Relaxed structures from a DFT study of Co substituting for Ni at the (110) twin boundary in MnP-type NiSi

They can include metastable forms and reference structures, such as a clean host or a free molecule. Learned potentials proposed many of the starting structures, and made any amorphous part.

A slab (CoNi71Si72), relaxed in r2SCAN with the first 24 atoms held:
144
Lattice="5.5689 6.1081 0 -5.5689 6.1081 0 0 0 37.12" pbc="T T F"
Si -1.821 2.359 17.306
Si -1.821 8.467 17.306
Ni 0.339 1.717 17.931
Ni -2.386 4.613 17.909
Ni 3.183 4.613 17.909
Ni 0.339 7.825 17.931
Si 1.032 3.9 18.268
Si 1.032 10.008 18.268
Si -3.737 6.305 18.835
Si 1.832 6.305 18.835
Ni -0.304 5.476 19.248
Ni -3.089 8.527 19.225
Ni 2.48 8.527 19.225
Ni -0.304 11.584 19.248
Si -0.96 3.261 19.644
Si -0.96 9.369 19.644
Si -1.754 6.962 20.218
Si 3.815 6.962 20.218
Ni -2.452 4.786 20.535
Ni 3.117 4.786 20.535
Ni 0.395 1.574 20.56
Ni 0.395 7.682 20.56
Si -4.607 5.432 21.175
Si 0.962 5.431 21.175
Si -1.68 5.723 6.507
Si 3.877 5.729 6.548
Ni 0.255 0.691 6.924
Ni -2.468 3.632 6.948
Ni 3.103 3.631 6.946
Ni 0.274 6.769 6.902
Si 0.973 2.803 7.103
Si 0.975 8.892 7.104
Si -3.855 5.234 7.543
Si 1.719 5.215 7.6
Ni -3.094 7.372 8.032
Ni 2.48 7.371 8.02
Ni -0.356 4.461 8.085
Ni -0.333 10.558 8.067
Si 4.595 6.737 8.733
Si -0.967 6.761 8.701
Si -1.859 2.981 8.984
Si -1.858 9.112 8.99
Ni 0.359 2.313 9.47
Ni -2.452 5.255 9.479
Co 3.112 5.254 9.467
Ni 0.369 8.411 9.485
Si 0.967 4.556 9.97
Si 0.934 10.652 9.977
Si -3.685 6.997 10.342
Si 1.909 6.975 10.338
Ni 2.449 3.123 10.925
Ni -0.33 6.241 10.872
Ni 5.245 6.252 10.895
Ni 2.45 9.238 10.921
Si -0.927 2.4 11.384
Si -0.923 8.5 11.388
Si 3.694 4.859 11.725
Si -1.858 4.848 11.761
Ni 0.347 4.108 12.248
Ni -2.437 7.099 12.32
Ni 3.134 7.107 12.335
Ni 0.344 10.212 12.251
Si -4.624 6.37 12.781
Si 0.941 6.375 12.77
Si 1.853 2.699 13.177
Si 1.85 8.81 13.178
Ni -0.328 1.976 13.671
Ni -3.115 4.958 13.7
Ni 2.455 4.957 13.687
Ni -0.331 8.086 13.672
Si -0.923 4.233 14.15
Si -0.929 10.345 14.143
Si -1.835 6.657 14.598
Si 3.734 6.653 14.601
Ni -5.216 5.934 15.04
Ni 0.354 5.936 15.037
Ni -2.43 2.808 15.072
Ni -2.43 8.92 15.074
Si 0.944 2.055 15.609
Si 0.943 8.163 15.611
Si -3.676 4.53 15.965
Si 1.893 4.534 15.962
Ni -0.318 3.79 16.379
Ni -0.319 9.899 16.378
Ni -3.121 6.759 16.515
Ni 2.447 6.759 16.518
Si -0.885 6.075 16.999
Si 4.682 6.076 17.001
Si 1.897 3.034 21.468
Si 1.897 9.143 21.467
Ni -0.342 3.723 21.957
Ni -0.342 9.832 21.956
Ni -3.105 6.86 22.112
Ni 2.463 6.86 22.113
Si -0.892 1.495 22.507
Si -0.892 7.603 22.507
Si -1.838 5.129 22.864
Si 3.731 5.13 22.864
Ni -2.436 2.902 23.431
Ni -5.216 5.883 23.407
Ni 0.353 5.883 23.407
Ni -2.435 9.01 23.431
Si 0.954 3.628 23.864
Si 0.954 9.736 23.864
Si -3.719 7.315 24.341
Si 1.851 7.316 24.341
Ni -0.333 1.936 24.758
Ni -3.113 5.062 24.791
Ni 2.456 5.062 24.791
Ni -0.333 8.044 24.758
Si -0.927 5.799 25.323
Si 4.643 5.799 25.323
Si -1.86 3.34 25.685
Si -1.86 9.448 25.685
Ni 0.35 4.077 26.117
Ni 0.35 10.185 26.116
Ni -2.436 7.2 26.231
Ni 3.133 7.2 26.231
Si 0.909 1.817 26.721
Si 0.909 7.925 26.721
Si -3.727 5.487 27.081
Si 1.842 5.487 27.081
Ni 2.439 3.239 27.599
Ni -0.316 6.192 27.611
Ni 5.253 6.191 27.612
Ni 2.439 9.347 27.6
Si -0.971 3.976 27.994
Si -0.971 10.084 27.993
Si -1.795 7.628 28.52
Si 3.774 7.629 28.52
Ni 0.311 2.349 28.91
Ni -2.43 5.446 28.912
Ni 3.139 5.446 28.91
Ni 0.311 8.458 28.91
Si -4.501 6.297 29.512
Si 1.067 6.297 29.512
Si 1.751 3.906 29.874
Si 1.749 10.014 29.875
Ni -0.296 4.686 30.008
Ni -0.298 10.795 30.007
Ni -3.199 7.906 30.16
Ni 2.37 7.906 30.159
Si -1.512 3.048 30.622
Si -1.511 9.155 30.623

A slab (CoNi71Si72), relaxed in r2SCAN with the first 24 atoms held:
144
Lattice="5.5689 6.1081 0 -5.5689 6.1081 0 0 0 37.12" pbc="T T F"
Si -1.821 2.359 17.306
Si -1.821 8.467 17.306
Ni 0.339 1.717 17.931
Ni -2.386 4.613 17.909
Ni 3.183 4.613 17.909
Ni 0.339 7.825 17.931
Si 1.032 3.9 18.268
Si 1.032 10.008 18.268
Si -3.737 6.305 18.835
Si 1.832 6.305 18.835
Ni -0.304 5.476 19.248
Ni -3.089 8.527 19.225
Ni 2.48 8.527 19.225
Ni -0.304 11.584 19.248
Si -0.96 3.261 19.644
Si -0.96 9.369 19.644
Si -1.754 6.962 20.218
Si 3.815 6.962 20.218
Ni -2.452 4.786 20.535
Ni 3.117 4.786 20.535
Ni 0.395 1.574 20.56
Ni 0.395 7.682 20.56
Si -4.607 5.432 21.175
Si 0.962 5.431 21.175
Si -1.696 5.732 6.501
Si 3.891 5.746 6.516
Ni 0.272 0.683 6.902
Ni 0.256 6.784 6.895
Ni -2.472 3.635 6.962
Ni 3.103 3.65 6.951
Si 0.968 8.901 7.102
Si 0.976 2.798 7.152
Si 1.711 5.239 7.545
Si -3.857 5.231 7.555
Ni -3.09 7.364 8.027
Ni 2.462 7.372 8.03
Ni -0.356 4.47 8.078
Ni -0.348 10.567 8.079
Si -0.971 6.747 8.704
Si 4.606 6.768 8.703
Si -1.841 2.973 8.995
Si -1.863 9.089 8.985
Co 0.339 2.304 9.471
Ni -2.46 5.254 9.493
Ni 3.116 5.258 9.472
Ni 0.359 8.415 9.473
Si 0.928 4.513 9.971
Si 0.933 10.648 9.98
Si -3.708 7.019 10.33
Si 1.888 6.996 10.338
Ni 2.455 3.14 10.929
Ni -0.327 6.24 10.873
Ni 5.236 6.246 10.878
Ni 2.448 9.244 10.925
Si -0.91 2.406 11.363
Si -0.93 8.505 11.383
Si -1.854 4.845 11.768
Si 3.714 4.854 11.762
Ni 0.352 4.115 12.263
Ni -2.442 7.092 12.311
Ni 3.135 7.109 12.314
Ni 0.349 10.219 12.252
Si -4.628 6.372 12.775
Si 0.948 6.377 12.77
Si 1.857 2.696 13.178
Si 1.853 8.808 13.178
Ni -0.329 1.978 13.664
Ni -3.117 4.958 13.699
Ni 2.456 4.96 13.696
Ni -0.331 8.083 13.666
Si -0.926 4.232 14.154
Si -0.925 10.342 14.151
Si -1.837 6.658 14.595
Si 3.735 6.659 14.593
Ni -5.215 5.936 15.039
Ni 0.353 5.936 15.034
Ni -2.432 2.81 15.075
Ni -2.43 8.918 15.076
Si 0.942 2.056 15.607
Si 0.941 8.163 15.608
Si -3.677 4.533 15.967
Si 1.892 4.533 15.964
Ni -0.319 3.791 16.381
Ni -0.319 9.899 16.38
Ni -3.122 6.76 16.514
Ni 2.448 6.759 16.513
Si -0.886 6.076 16.998
Si 4.682 6.076 16.999
Si 1.897 3.034 21.468
Si 1.897 9.143 21.467
Ni -0.342 3.723 21.957
Ni -0.342 9.832 21.956
Ni -3.105 6.86 22.112
Ni 2.463 6.86 22.112
Si -0.892 1.495 22.507
Si -0.891 7.603 22.507
Si -1.838 5.13 22.864
Si 3.731 5.13 22.864
Ni -2.435 2.902 23.431
Ni -5.216 5.883 23.407
Ni 0.353 5.883 23.407
Ni -2.435 9.01 23.431
Si 0.954 3.628 23.864
Si 0.954 9.736 23.864
Si -3.719 7.315 24.341
Si 1.851 7.316 24.341
Ni -0.333 1.936 24.758
Ni -3.113 5.062 24.791
Ni 2.456 5.062 24.791
Ni -0.333 8.044 24.758
Si -0.927 5.799 25.323
Si 4.643 5.799 25.323
Si -1.86 3.34 25.685
Si -1.86 9.448 25.685
Ni 0.35 4.077 26.116
Ni 0.35 10.185 26.116
Ni -2.436 7.2 26.231
Ni 3.133 7.199 26.231
Si 0.909 1.817 26.721
Si 0.909 7.925 26.721
Si -3.726 5.487 27.081
Si 1.842 5.488 27.081
Ni 2.439 3.239 27.599
Ni -0.316 6.192 27.611
Ni 5.253 6.191 27.612
Ni 2.44 9.347 27.599
Si -0.971 3.976 27.994
Si -0.971 10.084 27.993
Si -1.795 7.628 28.52
Si 3.775 7.629 28.52
Ni 0.312 2.349 28.91
Ni -2.43 5.446 28.912
Ni 3.139 5.447 28.91
Ni 0.311 8.458 28.91
Si -4.501 6.297 29.512
Si 1.067 6.297 29.511
Si 1.751 3.906 29.874
Si 1.749 10.014 29.875
Ni -0.296 4.685 30.008
Ni -0.298 10.795 30.007
Ni -3.198 7.906 30.16
Ni 2.37 7.906 30.159
Si -1.512 3.048 30.623
Si -1.51 9.154 30.622

A slab (CoNi71Si72), relaxed in r2SCAN with the first 24 atoms held:
144
Lattice="5.5689 6.1081 0 -5.5689 6.1081 0 0 0 37.12" pbc="T T F"
Si -1.821 2.359 17.306
Si -1.821 8.467 17.306
Ni 0.339 1.717 17.931
Ni -2.386 4.613 17.909
Ni 3.183 4.613 17.909
Ni 0.339 7.825 17.931
Si 1.032 3.9 18.268
Si 1.032 10.008 18.268
Si -3.737 6.305 18.835
Si 1.832 6.305 18.835
Ni -0.304 5.476 19.248
Ni -3.089 8.527 19.225
Ni 2.48 8.527 19.225
Ni -0.304 11.584 19.248
Si -0.96 3.261 19.644
Si -0.96 9.369 19.644
Si -1.754 6.962 20.218
Si 3.815 6.962 20.218
Ni -2.452 4.786 20.535
Ni 3.117 4.786 20.535
Ni 0.395 1.574 20.56
Ni 0.395 7.682 20.56
Si -4.607 5.432 21.175
Si 0.962 5.431 21.175
Si -1.691 5.717 6.51
Si 3.907 5.688 6.525
Ni 0.272 0.67 6.881
Ni -2.464 3.623 6.943
Ni 3.082 3.615 6.932
Ni 0.261 6.78 6.9
Si 0.958 2.784 7.095
Si 0.955 8.913 7.121
Si 1.709 5.215 7.544
Si -3.867 5.211 7.555
Ni -3.096 7.357 8.031
Ni 2.48 7.352 8.013
Ni -0.351 4.453 8.085
Co -0.332 10.567 8.07
Si -0.97 6.74 8.703
Si 4.624 6.716 8.696
Si -1.86 2.961 8.977
Si -1.833 9.099 8.961
Ni 0.356 2.304 9.472
Ni -2.454 5.246 9.485
Ni 3.115 5.249 9.486
Ni 0.362 8.407 9.469
Si 0.941 4.542 9.978
Si 0.914 10.655 9.954
Si -3.683 6.994 10.342
Si 1.89 6.998 10.337
Ni 2.455 3.126 10.913
Ni -0.332 6.246 10.877
Ni 5.234 6.253 10.891
Ni 2.443 9.248 10.911
Si -0.935 2.403 11.38
Si -0.926 8.503 11.382
Si -1.857 4.846 11.762
Si 3.71 4.844 11.764
Ni 0.347 10.215 12.246
Ni 0.349 4.104 12.252
Ni -2.436 7.096 12.32
Ni 3.13 7.098 12.32
Si -4.623 6.369 12.776
Si 0.943 6.371 12.772
Si 1.858 2.698 13.174
Si 1.853 8.808 13.171
Ni -0.328 1.973 13.662
Ni -3.115 4.957 13.698
Ni 2.454 4.957 13.699
Ni -0.33 8.083 13.667
Si -0.922 10.341 14.149
Si -0.923 4.231 14.151
Si -1.835 6.657 14.598
Si 3.735 6.656 14.597
Ni -5.214 5.936 15.04
Ni 0.353 5.935 15.038
Ni -2.431 2.809 15.072
Ni -2.43 8.919 15.074
Si 0.942 2.056 15.607
Si 0.942 8.163 15.607
Si -3.676 4.532 15.965
Si 1.892 4.532 15.966
Ni -0.319 3.791 16.38
Ni -0.318 9.898 16.379
Ni -3.122 6.759 16.515
Ni 2.447 6.759 16.514
Si -0.887 6.076 17
Si 4.682 6.076 17.001
Si 1.897 3.035 21.468
Si 1.897 9.143 21.468
Ni -0.342 3.724 21.957
Ni -0.342 9.832 21.956
Ni -3.105 6.861 22.112
Ni 2.463 6.861 22.112
Si -0.892 1.495 22.507
Si -0.892 7.603 22.507
Si -1.838 5.13 22.864
Si 3.731 5.13 22.864
Ni -2.435 2.902 23.431
Ni -5.216 5.883 23.407
Ni 0.353 5.883 23.407
Ni -2.435 9.01 23.431
Si 0.954 3.628 23.864
Si 0.954 9.736 23.864
Si -3.719 7.316 24.341
Si 1.85 7.316 24.341
Ni -0.333 1.936 24.758
Ni -3.113 5.062 24.791
Ni 2.456 5.063 24.791
Ni -0.333 8.044 24.758
Si -0.927 5.799 25.323
Si 4.642 5.8 25.323
Si -1.86 3.34 25.685
Si -1.86 9.449 25.685
Ni 0.35 4.077 26.117
Ni 0.35 10.185 26.116
Ni -2.436 7.2 26.231
Ni 3.133 7.2 26.231
Si 0.909 1.817 26.721
Si 0.909 7.926 26.721
Si -3.727 5.488 27.081
Si 1.842 5.488 27.081
Ni 2.439 3.239 27.599
Ni -0.316 6.192 27.611
Ni 5.253 6.192 27.611
Ni 2.44 9.347 27.599
Si -0.97 3.976 27.994
Si -0.971 10.084 27.993
Si -1.795 7.629 28.52
Si 3.774 7.629 28.52
Ni 0.311 2.35 28.91
Ni -2.43 5.446 28.912
Ni 3.139 5.446 28.911
Ni 0.311 8.458 28.91
Si -4.501 6.297 29.512
Si 1.067 6.297 29.512
Si 1.75 3.906 29.875
Si 1.75 10.014 29.875
Ni -0.297 4.686 30.008
Ni -0.297 10.795 30.007
Ni -3.199 7.906 30.16
Ni 2.37 7.906 30.159
Si -1.511 3.047 30.622
Si -1.511 9.156 30.623

A slab (CoNi71Si72), relaxed in r2SCAN with the first 24 atoms held:
144
Lattice="5.5689 6.1081 0 -5.5689 6.1081 0 0 0 37.12" pbc="T T F"
Si -1.821 2.359 17.306
Si -1.821 8.467 17.306
Ni 0.339 1.717 17.931
Ni -2.386 4.613 17.909
Ni 3.183 4.613 17.909
Ni 0.339 7.825 17.931
Si 1.032 3.9 18.268
Si 1.032 10.008 18.268
Si -3.737 6.305 18.835
Si 1.832 6.305 18.835
Ni -0.304 5.476 19.248
Ni -3.089 8.527 19.225
Ni 2.48 8.527 19.225
Ni -0.304 11.584 19.248
Si -0.96 3.261 19.644
Si -0.96 9.369 19.644
Si -1.754 6.962 20.218
Si 3.815 6.962 20.218
Ni -2.452 4.786 20.535
Ni 3.117 4.786 20.535
Ni 0.395 1.574 20.56
Ni 0.395 7.682 20.56
Si -4.607 5.432 21.175
Si 0.962 5.431 21.175
Si -1.677 5.736 6.517
Si 3.936 5.67 6.455
Co 0.226 0.687 6.9
Ni 3.104 3.615 6.941
Ni 0.279 6.781 6.898
Ni -2.479 3.662 6.962
Si 0.969 2.776 7.089
Si 0.981 8.898 7.113
Si 1.737 5.223 7.533
Si -3.893 5.267 7.503
Ni -3.092 7.37 8.038
Ni 2.479 7.364 8.033
Ni -0.336 4.457 8.069
Ni -0.352 10.541 8.086
Si 4.613 6.735 8.682
Si -0.963 6.751 8.698
Si -1.852 2.974 8.981
Si -1.863 9.084 8.991
Ni 0.361 2.307 9.468
Ni -2.458 5.246 9.458
Ni 3.119 5.251 9.487
Ni 0.36 8.42 9.477
Si 0.94 4.542 9.971
Si 0.938 10.652 9.973
Si -3.68 6.993 10.338
Si 1.889 6.999 10.337
Ni 2.449 3.133 10.925
Ni -0.329 6.245 10.873
Ni 5.236 6.244 10.873
Ni 2.45 9.245 10.919
Si -0.926 2.396 11.374
Si -0.927 8.503 11.389
Si 3.714 4.846 11.766
Si -1.856 4.85 11.752
Ni 0.347 4.104 12.249
Ni -2.439 7.096 12.322
Ni 3.132 7.097 12.316
Ni 0.35 10.213 12.253
Si -4.627 6.369 12.771
Si 0.942 6.371 12.771
Si 1.853 2.697 13.178
Si 1.855 8.803 13.177
Ni -0.33 1.974 13.662
Ni -3.114 4.955 13.692
Ni 2.454 4.958 13.698
Ni -0.329 8.083 13.671
Si -0.923 4.233 14.149
Si -0.924 10.341 14.152
Si -1.837 6.655 14.598
Si 3.734 6.657 14.596
Ni -5.215 5.936 15.037
Ni 0.353 5.936 15.038
Ni -2.429 2.811 15.073
Ni -2.432 8.918 15.074
Si 0.94 2.055 15.608
Si 0.944 8.164 15.61
Si -3.675 4.533 15.964
Si 1.891 4.532 15.966
Ni -0.319 3.791 16.38
Ni -0.318 9.898 16.38
Ni -3.123 6.76 16.516
Ni 2.448 6.759 16.514
Si -0.887 6.076 17
Si 4.683 6.076 17
Si 1.897 3.035 21.468
Si 1.897 9.143 21.468
Ni -0.342 3.724 21.957
Ni -0.342 9.832 21.957
Ni -3.106 6.861 22.112
Ni 2.463 6.861 22.112
Si -0.892 1.495 22.507
Si -0.892 7.603 22.507
Si -1.838 5.13 22.864
Si 3.731 5.13 22.864
Ni -2.436 2.902 23.431
Ni -5.216 5.884 23.407
Ni 0.353 5.884 23.407
Ni -2.436 9.01 23.431
Si 0.954 3.629 23.864
Si 0.954 9.737 23.864
Si -3.719 7.316 24.341
Si 1.85 7.316 24.341
Ni -0.333 1.937 24.758
Ni -3.113 5.063 24.791
Ni 2.456 5.063 24.791
Ni -0.333 8.045 24.758
Si -0.927 5.8 25.323
Si 4.642 5.8 25.323
Si -1.86 3.341 25.685
Si -1.86 9.449 25.685
Ni 0.35 4.077 26.116
Ni 0.35 10.186 26.116
Ni -2.436 7.2 26.231
Ni 3.133 7.2 26.231
Si 0.909 1.818 26.721
Si 0.908 7.926 26.721
Si -3.727 5.488 27.081
Si 1.842 5.488 27.081
Ni 2.44 3.24 27.6
Ni -0.316 6.192 27.611
Ni 5.253 6.192 27.611
Ni 2.439 9.348 27.599
Si -0.971 3.977 27.994
Si -0.971 10.085 27.993
Si -1.795 7.629 28.52
Si 3.774 7.629 28.52
Ni 0.311 2.35 28.91
Ni -2.43 5.446 28.911
Ni 3.139 5.447 28.911
Ni 0.311 8.458 28.911
Si -4.501 6.298 29.512
Si 1.067 6.297 29.512
Si 1.749 3.907 29.874
Si 1.75 10.014 29.875
Ni -0.297 4.686 30.008
Ni -0.297 10.797 30.007
Ni -3.199 7.907 30.159
Ni 2.37 7.906 30.16
Si -1.512 3.046 30.625
Si -1.512 9.158 30.62

A slab (CoNi71Si72, net moment 1.2 μB), relaxed in r2SCAN with the first 24 atoms held:
144
Lattice="5.5689 6.1081 0 -5.5689 6.1081 0 0 0 37.12" pbc="T T F"
Si -1.821 2.359 17.306
Si -1.821 8.467 17.306
Ni 0.339 1.717 17.931
Ni -2.386 4.613 17.909
Ni 3.183 4.613 17.909
Ni 0.339 7.825 17.931
Si 1.032 3.9 18.268
Si 1.032 10.008 18.268
Si -3.737 6.305 18.835
Si 1.832 6.305 18.835
Ni -0.304 5.476 19.248
Ni -3.089 8.527 19.225
Ni 2.48 8.527 19.225
Ni -0.304 11.584 19.248
Si -0.96 3.261 19.644
Si -0.96 9.369 19.644
Si -1.754 6.962 20.218
Si 3.815 6.962 20.218
Ni -2.452 4.786 20.535
Ni 3.117 4.786 20.535
Ni 0.395 1.574 20.56
Ni 0.395 7.682 20.56
Si -4.607 5.432 21.175
Si 0.962 5.431 21.175
Si -1.687 5.719 6.495
Si 3.915 5.736 6.481
Ni 0.277 0.692 6.902
Ni -2.483 3.634 6.942
Co 3.151 3.624 6.911
Ni 0.263 6.774 6.878
Si 0.992 2.804 7.125
Si 0.95 8.898 7.094
Si 1.718 5.211 7.505
Si -3.859 5.226 7.554
Ni -3.079 7.358 8.022
Ni 2.467 7.356 8.009
Ni -0.353 4.455 8.071
Ni -0.347 10.572 8.091
Si -0.952 6.736 8.694
Si 4.593 6.749 8.694
Si -1.866 2.972 8.975
Si -1.85 9.067 8.99
Ni 3.11 5.23 9.444
Ni 0.361 2.3 9.461
Ni -2.447 5.247 9.479
Ni 0.366 8.406 9.474
Si 0.935 4.535 9.967
Si 0.944 10.642 9.981
Si -3.68 6.991 10.338
Si 1.897 6.984 10.33
Ni 2.447 3.127 10.919
Ni -0.328 6.237 10.875
Ni 5.234 6.234 10.867
Ni 2.452 9.232 10.92
Si -0.926 2.39 11.377
Si -0.928 8.499 11.383
Si -1.856 4.84 11.764
Si 3.708 4.842 11.757
Ni 0.349 4.102 12.248
Ni -2.438 7.091 12.319
Ni 3.132 7.09 12.315
Ni 0.347 10.209 12.252
Si -4.629 6.366 12.768
Si 0.944 6.367 12.77
Si 1.855 2.695 13.176
Si 1.858 8.802 13.178
Ni -0.329 1.971 13.663
Ni -3.115 4.956 13.698
Ni 2.454 4.955 13.696
Ni -0.328 8.079 13.665
Si -0.922 4.23 14.15
Si -0.924 10.338 14.15
Si -1.834 6.654 14.598
Si 3.733 6.656 14.596
Ni -5.216 5.935 15.036
Ni 0.354 5.935 15.037
Ni -2.429 2.81 15.075
Ni -2.431 8.917 15.074
Si 0.941 2.055 15.607
Si 0.942 8.163 15.608
Si -3.677 4.532 15.966
Si 1.893 4.531 15.965
Ni -0.318 3.79 16.38
Ni -0.319 9.899 16.379
Ni -3.122 6.759 16.514
Ni 2.448 6.758 16.514
Si -0.886 6.076 17
Si 4.683 6.076 16.999
Si 1.897 3.034 21.468
Si 1.897 9.143 21.468
Ni -0.342 3.724 21.957
Ni -0.342 9.832 21.956
Ni -3.106 6.861 22.112
Ni 2.463 6.861 22.112
Si -0.892 1.495 22.507
Si -0.892 7.603 22.507
Si -1.838 5.13 22.864
Si 3.731 5.13 22.864
Ni -2.435 2.902 23.431
Ni -5.216 5.884 23.407
Ni 0.353 5.883 23.407
Ni -2.435 9.01 23.431
Si 0.954 3.628 23.864
Si 0.954 9.737 23.864
Si -3.718 7.316 24.341
Si 1.85 7.316 24.341
Ni -0.333 1.936 24.758
Ni -3.113 5.063 24.791
Ni 2.456 5.063 24.791
Ni -0.333 8.045 24.758
Si -0.927 5.8 25.323
Si 4.642 5.8 25.323
Si -1.86 3.341 25.685
Si -1.86 9.449 25.685
Ni 0.35 4.077 26.116
Ni 0.35 10.185 26.116
Ni -2.436 7.2 26.231
Ni 3.133 7.2 26.231
Si 0.909 1.818 26.721
Si 0.909 7.926 26.721
Si -3.727 5.488 27.081
Si 1.842 5.488 27.081
Ni 2.44 3.24 27.6
Ni -0.316 6.192 27.611
Ni 5.253 6.192 27.611
Ni 2.439 9.348 27.599
Si -0.971 3.977 27.993
Si -0.97 10.085 27.994
Si -1.795 7.629 28.52
Si 3.774 7.629 28.52
Ni 0.311 2.35 28.91
Ni -2.43 5.447 28.911
Ni 3.139 5.446 28.912
Ni 0.311 8.458 28.91
Si -4.502 6.297 29.512
Si 1.067 6.297 29.512
Si 1.749 3.906 29.875
Si 1.75 10.014 29.874
Ni -0.298 4.687 30.007
Ni -0.297 10.795 30.008
Ni -3.199 7.907 30.16
Ni 2.37 7.906 30.16
Si -1.511 3.047 30.622
Si -1.512 9.157 30.623

A slab (CoNi71Si72), relaxed in r2SCAN with the first 24 atoms held:
144
Lattice="5.5689 6.1081 0 -5.5689 6.1081 0 0 0 37.12" pbc="T T F"
Si -1.821 2.359 17.306
Si -1.821 8.467 17.306
Ni 0.339 1.717 17.931
Ni -2.386 4.613 17.909
Ni 3.183 4.613 17.909
Ni 0.339 7.825 17.931
Si 1.032 3.9 18.268
Si 1.032 10.008 18.268
Si -3.737 6.305 18.835
Si 1.832 6.305 18.835
Ni -0.304 5.476 19.248
Ni -3.089 8.527 19.225
Ni 2.48 8.527 19.225
Ni -0.304 11.584 19.248
Si -0.96 3.261 19.644
Si -0.96 9.369 19.644
Si -1.754 6.962 20.218
Si 3.815 6.962 20.218
Ni -2.452 4.786 20.535
Ni 3.117 4.786 20.535
Ni 0.395 1.574 20.56
Ni 0.395 7.682 20.56
Si -4.607 5.432 21.175
Si 0.962 5.431 21.175
Si 3.877 5.721 6.499
Si -1.725 5.792 6.542
Ni 0.241 0.678 6.892
Ni 3.109 3.634 6.943
Ni 0.265 6.792 6.899
Ni -2.482 3.671 6.953
Si 1.007 2.771 7.135
Si 0.973 8.912 7.1
Si 1.713 5.23 7.541
Si -3.874 5.253 7.571
Ni 2.471 7.369 8.027
Ni -0.345 4.464 8.065
Co -3.095 7.349 8.053
Ni -0.357 10.559 8.088
Si 4.597 6.746 8.703
Si -0.986 6.758 8.703
Si -1.854 2.977 8.973
Si -1.877 9.069 8.981
Ni 0.359 2.311 9.469
Ni -2.456 5.23 9.483
Ni 3.112 5.247 9.481
Ni 0.359 8.414 9.469
Si 0.931 4.545 9.973
Si 0.928 10.642 9.987
Si -3.669 7.003 10.3
Si 1.889 7.001 10.338
Ni 2.446 3.142 10.93
Ni -0.329 6.248 10.874
Ni 5.24 6.243 10.876
Ni 2.453 9.244 10.919
Si -0.923 2.397 11.381
Si -0.927 8.509 11.381
Si -1.852 4.848 11.763
Si 3.715 4.85 11.764
Ni 0.348 4.107 12.254
Ni -2.441 7.096 12.304
Ni 3.134 7.1 12.319
Ni 0.348 10.216 12.259
Si -4.623 6.375 12.766
Si 0.945 6.373 12.77
Si 1.856 2.693 13.179
Si 1.856 8.807 13.177
Ni -0.328 1.974 13.667
Ni -3.117 4.959 13.695
Ni 2.454 4.956 13.694
Ni -0.33 8.084 13.664
Si -0.926 4.233 14.15
Si -0.925 10.341 14.155
Si -1.838 6.659 14.592
Si 3.734 6.656 14.596
Ni -5.215 5.936 15.037
Ni 0.352 5.936 15.035
Ni -2.43 2.81 15.075
Ni -2.43 8.919 15.077
Si 0.943 2.056 15.609
Si 0.941 8.164 15.608
Si -3.677 4.533 15.965
Si 1.891 4.534 15.965
Ni -0.319 3.791 16.379
Ni -0.319 9.899 16.382
Ni -3.121 6.759 16.514
Ni 2.447 6.76 16.514
Si -0.886 6.076 16.998
Si 4.682 6.076 17
Si 1.897 3.034 21.468
Si 1.897 9.143 21.468
Ni -0.342 3.724 21.957
Ni -0.342 9.832 21.957
Ni -3.106 6.861 22.112
Ni 2.463 6.861 22.112
Si -0.892 1.495 22.507
Si -0.892 7.603 22.507
Si -1.838 5.13 22.864
Si 3.731 5.13 22.864
Ni -2.435 2.902 23.431
Ni -5.216 5.884 23.408
Ni 0.353 5.883 23.407
Ni -2.435 9.01 23.431
Si 0.954 3.629 23.864
Si 0.954 9.737 23.864
Si -3.718 7.316 24.341
Si 1.85 7.316 24.341
Ni -0.333 1.936 24.758
Ni -3.113 5.063 24.791
Ni 2.456 5.063 24.791
Ni -0.333 8.045 24.758
Si -0.927 5.8 25.323
Si 4.642 5.8 25.323
Si -1.86 3.341 25.685
Si -1.86 9.449 25.685
Ni 0.35 4.077 26.117
Ni 0.35 10.185 26.116
Ni -2.435 7.2 26.231
Ni 3.133 7.2 26.231
Si 0.909 1.818 26.721
Si 0.909 7.926 26.721
Si -3.727 5.488 27.081
Si 1.842 5.488 27.082
Ni 2.44 3.24 27.6
Ni -0.316 6.192 27.611
Ni 5.253 6.192 27.612
Ni 2.44 9.348 27.599
Si -0.971 3.977 27.994
Si -0.971 10.085 27.993
Si -1.794 7.629 28.52
Si 3.773 7.629 28.52
Ni 0.311 2.35 28.91
Ni -2.429 5.447 28.91
Ni 3.138 5.446 28.913
Ni 0.312 8.459 28.91
Si -4.499 6.298 29.512
Si 1.065 6.297 29.512
Si 1.747 3.907 29.874
Si 1.753 10.014 29.875
Ni -0.3 4.686 30.009
Ni -0.294 10.797 30.006
Ni -3.199 7.909 30.159
Ni 2.37 7.905 30.16
Si -1.508 3.041 30.625
Si -1.515 9.163 30.62
